Relaxed structures: AgCd3PS6

One point defect at a time was put into AgCd3PS6: Ag-on-P antisite; Cd interstitial; Li interstitial. The perfect cell has 44 atoms. Its lattice was held, and the atoms relaxed.

AgCd3PS6 (Cc), relaxed in r2SCAN:
{"group": "Cc", "cell": {"a": 12.365, "b": 7.167, "c": 12.385, "beta": 110.93}, "sites": [["Ag", "4a", 0.0009, 0.2067, 0.0063], ["Cd", "4a", 0.1854, 0.1367, 0.358], ["Cd", "4a", 0.2196, 0.4103, 0.6658], ["Cd", "4a", 0.361, 0.0617, 0.1589], ["P", "4a", 0.4383, 0.2299, 0.9186], ["S", "4a", 0.0072, 0.2454, 0.5965], ["S", "4a", 0.0072, 0.4997, 0.3701], ["S", "4a", 0.1926, 0.2467, 0.1702], ["S", "4a", 0.2609, 0.2301, 0.8666], ["S", "4a", 0.3181, 0.2402, 0.5508], ["S", "4a", 0.4804, 0.4643, 0.846]]}

AgCd3PS6 (Cc), relaxed in PBEsol:
{"group": "Cc", "cell": {"a": 12.172, "b": 7.092, "c": 12.209, "beta": 110.96}, "sites": [["Ag", "4a", 0.0002, 0.2135, 0.0004], ["Cd", "4a", 0.138, 0.4391, 0.3404], ["Cd", "4a", 0.2795, 0.0885, 0.8327], ["Cd", "4a", 0.3149, 0.3658, 0.1421], ["P", "4a", 0.0619, 0.2682, 0.5796], ["S", "4a", 0.0214, 0.0313, 0.6559], ["S", "4a", 0.1797, 0.2581, 0.9491], ["S", "4a", 0.2423, 0.2681, 0.6314], ["S", "4a", 0.3099, 0.2556, 0.3323], ["S", "4a", 0.4899, 0.0007, 0.1289], ["S", "4a", 0.4906, 0.2592, 0.8993]]}

AgCd3PS6 (Cc), relaxed in r2SCAN+D4:
{"group": "Cc", "cell": {"a": 12.277, "b": 7.116, "c": 12.289, "beta": 110.79}, "sites": [["Ag", "4a", 0.499, 0.2902, 0.4951], ["Cd", "4a", 0.1375, 0.4381, 0.3409], ["Cd", "4a", 0.281, 0.0896, 0.8335], ["Cd", "4a", 0.3155, 0.3642, 0.142], ["P", "4a", 0.0619, 0.2663, 0.5811], ["S", "4a", 0.0214, 0.0316, 0.6567], ["S", "4a", 0.1818, 0.2589, 0.9494], ["S", "4a", 0.2401, 0.2676, 0.6312], ["S", "4a", 0.3076, 0.2547, 0.3304], ["S", "4a", 0.491, 0.0038, 0.1296], ["S", "4a", 0.4918, 0.2605, 0.9023]]}

A neutral Ag-on-P antisite in AgCd3PS6 (Cc), 44-atom cell, relaxed in r2SCAN:
44
Lattice="0 -7.167 0 -1.7586 3.5835 -11.5678 12.3651 0 0.0002" pbc="T T T"
Ag 10.585 -2.104 -11.52
P 4.823 -1.961 -10.613
P -1.421 1.6 -10.559
S 3.715 -3.588 -10.062
Cd 1.461 -1.275 -10.051
S 6.767 -1.984 -9.966
S 9.845 -0.032 -9.998
S 0.548 1.519 -10.013
Cd 7.66 2.549 -9.903
S 3.899 -0.295 -9.808
S 10.152 -3.877 -9.681
S 0.591 -1.794 -7.792
Cd 0.188 -4.261 -7.68
S 6.754 1.746 -7.739
Cd 4.581 -4.165 -7.613
Cd 6.432 -0.717 -7.62
Cd 10.819 -0.464 -7.602
S 8.727 -1.875 -6.898
S 2.408 1.884 -6.855
Ag 2.63 -0.569 -6.719
S 4.695 -1.972 -6.348
S 10.913 1.645 -6.253
Ag 8.44 -5.133 -5.866
P 8.736 -1.708 -4.837
Ag 2.693 -4.119 -4.749
S 4.721 -5.321 -4.318
S 10.705 -1.833 -4.266
S 7.704 -0.049 -4.27
S 1.793 -0.567 -4.249
Cd -0.581 0.613 -4.136
S 7.916 -3.397 -4.011
Cd 5.414 -2.831 -4.049
S 1.233 -2.475 -3.963
Cd 4.29 -6.419 -2.112
S 10.847 -5.522 -2.024
Cd 10.339 -3.085 -1.952
S 4.645 -1.725 -1.928
Cd 8.646 0.401 -1.855
Cd 2.551 -2.937 -1.466
S 6.59 -5.337 -1.094
S 0.251 -1.794 -1.033
S 2.41 -5.333 -0.776
S 8.696 -1.766 -0.593
Ag 6.255 -2.095 -0.006

A neutral Ag-on-P antisite in AgCd3PS6 (Cc), 44-atom cell, relaxed in PBEsol:
44
Lattice="0 -7.0918 0 -1.725 3.5459 -11.4005 12.172 0 -0.0063" pbc="T T T"
Ag 10.406 -2.054 -11.308
Ag 4.425 1.499 -11.318
P 4.757 -1.945 -10.468
P -1.377 1.581 -10.434
S 3.644 -3.572 -9.911
Cd 1.41 -1.182 -9.923
S 9.676 -0.044 -9.873
S 0.597 1.509 -9.889
S 6.715 -1.954 -9.848
Cd 7.55 2.544 -9.758
S 3.847 -0.279 -9.626
S 10.022 -3.815 -9.539
S 0.596 -1.757 -7.67
Cd 0.159 -4.203 -7.599
S 6.68 1.739 -7.595
Cd 4.512 -4.128 -7.495
Cd 6.347 -0.707 -7.533
Cd 10.642 -0.447 -7.496
S 8.597 -1.89 -6.842
S 2.349 1.864 -6.753
Ag 2.606 -0.546 -6.647
S 4.618 -1.943 -6.255
S 10.714 1.645 -6.162
Ag 8.291 -5.12 -5.691
P 8.614 -1.692 -4.782
Ag 2.657 -4.058 -4.667
S 4.654 -5.302 -4.278
S 10.598 -1.829 -4.228
S 1.825 -0.512 -4.214
S 7.543 -0.041 -4.223
Cd -0.541 0.616 -4.075
Cd 5.328 -2.829 -3.981
S 7.807 -3.383 -3.927
S 1.204 -2.408 -3.926
Cd 4.207 -6.392 -2.088
S 10.686 -5.486 -1.972
Cd 10.179 -3.063 -1.942
S 4.599 -1.741 -1.862
Cd 8.489 0.388 -1.837
Cd 2.505 -2.968 -1.529
S 6.461 -5.262 -1.115
S 0.253 -1.768 -1.076
S 2.331 -5.315 -0.772
S 8.535 -1.763 -0.583

A neutral Ag-on-P antisite in AgCd3PS6 (Cc), 44-atom cell, relaxed in r2SCAN+D4:
44
Lattice="0 -7.1165 0 -1.7612 3.5582 -11.4916 12.2768 0 0.0164" pbc="T T T"
Ag 4.452 1.5 -11.459
Ag 10.476 -2.064 -11.399
P 4.769 -1.921 -10.541
P -1.422 1.61 -10.487
S 3.649 -3.54 -9.992
Cd 1.44 -1.314 -9.995
S 0.545 1.507 -9.958
S 6.717 -1.954 -9.917
S 9.735 -0.008 -9.912
Cd 7.602 2.541 -9.83
S 3.85 -0.27 -9.706
S 10.078 -3.825 -9.565
S 0.578 -1.769 -7.728
S 6.695 1.738 -7.678
Cd 0.144 -4.216 -7.634
Cd 4.524 -4.146 -7.561
Cd 6.388 -0.716 -7.567
Cd 10.719 -0.456 -7.53
S 8.653 -1.902 -6.851
S 2.354 1.867 -6.818
Ag 2.634 -0.563 -6.687
S 4.664 -1.969 -6.29
S 10.814 1.642 -6.177
Ag 8.351 -5.119 -5.795
P 8.671 -1.713 -4.793
Ag 2.678 -4.11 -4.71
S 4.705 -5.327 -4.324
S 10.644 -1.821 -4.243
S 1.814 -0.563 -4.213
S 7.613 -0.069 -4.236
Cd -0.538 0.618 -4.105
Cd 5.381 -2.844 -4.005
S 7.874 -3.396 -3.937
S 1.227 -2.464 -3.93
Cd 4.25 -6.395 -2.12
S 10.776 -5.486 -1.991
Cd 10.273 -3.059 -1.935
S 4.621 -1.734 -1.898
Cd 8.567 0.416 -1.842
Cd 2.52 -2.921 -1.441
S 6.52 -5.262 -1.094
S 0.24 -1.742 -1.032
S 2.373 -5.32 -0.786
S 8.631 -1.746 -0.582

A neutral Cd interstitial in AgCd3PS6 (Cc), 44-atom cell, relaxed in r2SCAN:
45
Lattice="0 -7.167 0 -1.7586 3.5835 -11.5678 12.3651 0 0.0002" pbc="T T T"
P 5.003 -1.72 -10.772
P -1.304 1.623 -10.536
S 3.905 -3.342 -10.17
Cd 1.733 -1.013 -10.052
S 0.689 1.584 -10.054
S 6.935 -1.758 -10.028
S 9.991 -0.002 -9.923
Cd 7.836 2.818 -9.946
S 4.139 -0.089 -9.835
S 10.342 -3.812 -9.663
Cd 0.471 -4.268 -7.823
Cd 4.928 -3.727 -7.803
S 0.77 -1.731 -7.787
Cd 6.435 -0.386 -7.791
S 7.001 2.019 -7.736
Cd 10.931 -0.485 -7.577
S 2.901 1.986 -7.391
S 8.78 -1.755 -6.901
S 4.829 -1.691 -6.337
S 11.179 1.671 -6.247
Cd 2.375 -1.191 -5.851
Ag 8.686 -5.112 -5.815
P 2.824 -5.454 -5.313
Ag -0.402 -3.431 -4.962
P 8.754 -1.627 -4.846
S 4.753 -5.387 -4.489
S 2.004 -3.665 -4.504
S 7.745 0.036 -4.286
Cd 5.426 -2.851 -4.133
S 10.701 -1.547 -4.125
S 7.977 -3.333 -4.037
Cd -0.302 0.881 -3.937
S 1.591 -0.646 -3.544
Cd 3.7 0.486 -2.413
S 4.677 -1.791 -2.006
S 10.857 -5.362 -1.937
Cd 2.467 -2.999 -1.911
Cd 8.664 0.54 -1.88
Cd 10.399 -2.942 -1.754
S 6.707 -5.107 -1.215
S 0.328 -1.771 -0.997
S 2.554 -5.22 -0.697
S 8.73 -1.58 -0.546
Ag 6.251 -1.868 -0.072
Ag 0.155 -5.673 -0.015

A neutral Cd interstitial in AgCd3PS6 (Cc), 44-atom cell, relaxed in PBEsol:
45
Lattice="0 -7.0918 0 -1.725 3.5459 -11.4005 12.172 0 -0.0063" pbc="T T T"
Ag -1.654 -1.973 -11.326
Ag 4.447 1.643 -11.345
P 4.858 -1.804 -10.601
P -1.271 1.661 -10.448
S 6.839 -1.79 -9.986
Cd 1.623 -0.945 -9.957
S 0.731 1.632 -9.955
S 3.774 -3.424 -9.949
S 9.822 0.034 -9.82
Cd 7.695 2.755 -9.821
S 4.034 -0.152 -9.656
S 10.165 -3.724 -9.544
Cd 0.482 -4.25 -7.702
S 0.746 -1.724 -7.717
Cd 6.45 -0.524 -7.718
Cd 4.756 -3.898 -7.617
S 6.883 1.9 -7.642
Cd 10.779 -0.426 -7.48
S 2.759 1.697 -7.099
S 8.711 -1.815 -6.865
S 4.802 -1.769 -6.307
S 10.901 1.729 -6.15
Cd 2.427 -0.924 -5.969
Ag 8.439 -5.101 -5.69
Ag -0.249 -3.415 -4.956
P 2.733 -5.204 -4.947
P 8.678 -1.648 -4.805
S 2.116 -3.252 -4.487
S 4.748 -5.251 -4.338
S 7.61 0.002 -4.268
S 10.637 -1.547 -4.113
S 7.904 -3.34 -3.953
Cd 5.4 -2.727 -4.048
Cd -0.33 0.909 -3.877
S 1.639 -0.512 -3.598
Cd 3.778 0.516 -2.291
S 10.65 -5.326 -1.877
Cd 2.455 -2.956 -1.897
S 4.654 -1.774 -1.898
Cd 8.47 0.517 -1.866
Cd 10.271 -2.901 -1.797
S 6.423 -5.196 -1.222
S 0.356 -1.679 -1.091
S 2.415 -5.167 -0.72
S 8.568 -1.611 -0.576

A neutral Cd interstitial in AgCd3PS6 (Cc), 44-atom cell, relaxed in r2SCAN+D4:
45
Lattice="0 -7.1165 0 -1.7612 3.5582 -11.4916 12.2768 0 0.0164" pbc="T T T"
Ag -1.623 -2.053 -11.472
P 4.949 -1.689 -10.703
P -1.314 1.626 -10.463
S 3.843 -3.3 -10.089
S 6.89 -1.73 -9.991
Cd 1.713 -1.013 -9.988
S 0.685 1.578 -10.016
Cd 7.774 2.809 -9.872
S 9.885 0.008 -9.835
S 4.102 -0.072 -9.735
S 10.265 -3.767 -9.544
Cd 0.461 -4.247 -7.784
Cd 4.891 -3.695 -7.738
S 0.755 -1.719 -7.733
Cd 6.396 -0.384 -7.745
S 6.958 2.012 -7.664
Cd 10.83 -0.495 -7.505
S 2.879 1.95 -7.365
S 8.697 -1.784 -6.85
S 4.8 -1.673 -6.276
S 11.099 1.65 -6.187
Cd 2.354 -1.17 -5.819
Ag 8.623 -5.097 -5.738
P 2.808 -5.444 -5.294
Ag -0.407 -3.386 -4.954
P 8.68 -1.629 -4.8
S 4.737 -5.376 -4.478
S 1.988 -3.667 -4.475
S 7.646 0.02 -4.254
Cd 5.387 -2.852 -4.091
S 10.624 -1.511 -4.09
S 7.932 -3.331 -3.962
Cd -0.267 0.904 -3.899
S 1.584 -0.661 -3.509
Cd 3.695 0.479 -2.392
S 4.647 -1.793 -1.973
S 10.773 -5.332 -1.897
Cd 2.426 -2.967 -1.89
Cd 8.58 0.536 -1.868
Cd 10.308 -2.924 -1.744
S 6.629 -5.053 -1.218
S 0.297 -1.728 -0.991
S 2.525 -5.191 -0.695
S 8.652 -1.571 -0.526
Ag 6.189 -1.834 -0.033

A neutral Li interstitial in AgCd3PS6 (Cc), 44-atom cell, relaxed in r2SCAN:
45
Lattice="0 -7.167 0 -1.7586 3.5835 -11.5678 12.3651 0 0.0002" pbc="T T T"
P 4.778 -2.006 -10.696
P -1.408 1.602 -10.621
S 6.808 -2.059 -10.2
S 3.719 -3.653 -10.08
S 9.895 -0.055 -10.042
S 0.574 1.617 -10.036
Cd 1.496 -0.99 -9.935
Cd 7.651 2.463 -9.901
S 10.098 -3.891 -9.756
S 3.993 -0.318 -9.798
Cd 6.573 -0.836 -7.989
S 0.624 -1.814 -7.752
Cd 0.216 -4.262 -7.736
S 6.627 1.702 -7.706
Cd 4.553 -3.938 -7.646
Cd 10.855 -0.502 -7.635
S 8.782 -1.923 -6.962
S 2.563 1.73 -6.918
S 10.885 1.663 -6.386
S 4.785 -1.761 -6.345
Ag 8.465 -4.972 -6.063
Ag 2.277 -1.51 -5.867
Li 5.711 0.466 -5.607
P 8.777 -1.724 -4.88
P 2.546 -5.253 -4.85
S 1.509 -3.588 -4.292
S 10.74 -1.719 -4.25
S 7.761 -0.012 -4.299
S 4.541 -5.236 -4.148
Cd 5.467 -2.686 -4.105
Cd 11.6 0.896 -4.137
S 7.923 -3.421 -4.046
S 1.733 0.215 -4.011
S 10.697 -5.461 -1.973
S 4.487 -1.886 -1.966
Cd 10.35 -3.001 -1.934
Cd 2.341 -3.196 -1.825
Cd 8.57 0.387 -1.799
Cd 4.1 0.556 -1.844
S 6.442 -5.417 -1.191
S 0.279 -1.792 -1.118
S 2.39 -5.351 -0.559
S 8.613 -1.807 -0.587
Ag 12.3 -5.754 -0.05
Ag 6.159 -2.193 -0.116

A neutral Li interstitial in AgCd3PS6 (Cc), 44-atom cell, relaxed in PBEsol:
45
Lattice="0 -7.0918 0 -1.725 3.5459 -11.4005 12.172 0 -0.0063" pbc="T T T"
Ag 10.357 -2.09 -11.377
P 4.718 -1.97 -10.57
P -1.363 1.607 -10.486
S 6.755 -2.025 -10.092
S 3.636 -3.616 -9.953
S 9.722 -0.045 -9.914
S 0.626 1.623 -9.908
Cd 1.478 -0.953 -9.789
Cd 7.552 2.455 -9.785
S 9.963 -3.812 -9.595
S 3.947 -0.285 -9.639
Cd 6.479 -0.831 -7.891
Cd 0.214 -4.207 -7.634
Cd 4.494 -3.927 -7.56
S 0.638 -1.777 -7.612
S 6.57 1.688 -7.599
Cd 10.684 -0.485 -7.536
S 8.653 -1.946 -6.917
S 2.526 1.676 -6.859
S 4.672 -1.758 -6.285
S 10.683 1.665 -6.3
Ag 8.281 -5.047 -5.824
Ag 2.223 -1.535 -5.701
Li 5.581 0.451 -5.569
P 2.516 -5.203 -4.791
P 8.657 -1.728 -4.84
S 7.622 -0.017 -4.252
S 1.448 -3.543 -4.241
S 10.626 -1.719 -4.22
S 4.502 -5.168 -4.081
Cd 5.385 -2.639 -4.063
Cd 11.429 0.867 -4.09
S 7.806 -3.412 -3.967
S 1.723 0.183 -3.923
S 10.556 -5.414 -1.929
Cd 10.202 -2.971 -1.928
S 4.445 -1.881 -1.912
Cd 2.302 -3.165 -1.812
Cd 8.434 0.386 -1.783
Cd 4.022 0.539 -1.822
S 6.334 -5.329 -1.234
S 0.278 -1.731 -1.15
S 8.453 -1.8 -0.6
S 2.321 -5.298 -0.547
Ag 6.047 -2.108 -0.023

A neutral Li interstitial in AgCd3PS6 (Cc), 44-atom cell, relaxed in r2SCAN+D4:
45
Lattice="0 -7.1165 0 -1.7612 3.5582 -11.4916 12.2768 0 0.0164" pbc="T T T"
P 4.731 -1.969 -10.623
P -1.409 1.621 -10.553
S 6.762 -2.04 -10.149
S 3.654 -3.61 -10.014
S 9.791 -0.029 -9.959
S 0.578 1.628 -9.99
Cd 1.481 -0.966 -9.866
Cd 7.595 2.439 -9.827
S 3.963 -0.291 -9.697
S 10.019 -3.834 -9.642
Cd 6.536 -0.834 -7.94
Cd 0.215 -4.228 -7.69
S 0.621 -1.79 -7.69
Cd 4.49 -3.917 -7.596
Cd 10.763 -0.5 -7.57
S 6.565 1.691 -7.643
S 8.712 -1.945 -6.919
S 2.531 1.676 -6.879
S 4.749 -1.751 -6.302
S 10.802 1.657 -6.323
Ag 8.389 -4.958 -5.999
Ag 2.258 -1.527 -5.8
Li 5.658 0.457 -5.58
P 2.518 -5.239 -4.813
P 8.716 -1.735 -4.839
S 1.461 -3.584 -4.265
S 7.694 -0.026 -4.264
S 10.685 -1.728 -4.232
S 4.51 -5.201 -4.122
Cd 5.436 -2.664 -4.07
Cd 11.52 0.877 -4.09
S 7.872 -3.422 -3.982
S 1.725 0.184 -3.949
S 10.62 -5.432 -1.938
Cd 10.285 -2.98 -1.918
S 4.45 -1.88 -1.942
Cd 2.302 -3.17 -1.816
Cd 8.492 0.384 -1.775
Cd 4.066 0.551 -1.827
S 6.386 -5.342 -1.192
S 0.268 -1.736 -1.124
S 8.545 -1.807 -0.574
S 2.361 -5.314 -0.546
Ag 6.101 -2.151 -0.085
Ag 12.195 -5.685 -0.006
